Relaxed crystal structures

Ca3Mg2Cu2P4 (P-3m1), relaxed in r2SCAN:
{"group": "P-3m1", "cell": {"a": 4.104, "c": 14.827}, "sites": [["Ca", "1a", 0, 0, 0], ["Ca", "2c", 0, 0, 0.2617], ["Mg", "2d", "1/3", "2/3", 0.4369], ["Cu", "2d", "1/3", "2/3", 0.8685], ["P", "2d", "1/3", "2/3", 0.1309], ["P", "2d", "1/3", "2/3", 0.6175]]}
